Relaxed crystal structures

Sb2Se2S (Pnma), relaxed in HSE06+D3:
{"group": "Pnma", "cell": {"a": 11.493, "b": 3.886, "c": 11.218}, "sites": [["Sb", "4c", 0.5231, 0.25, 0.1774], ["Sb", "4c", 0.6469, 0.75, 0.4708], ["Se", "4c", 0.6276, 0.75, 0.058], ["Se", "4c", 0.7135, 0.25, 0.3098], ["S", "4c", 0.4541, 0.75, 0.377]]}
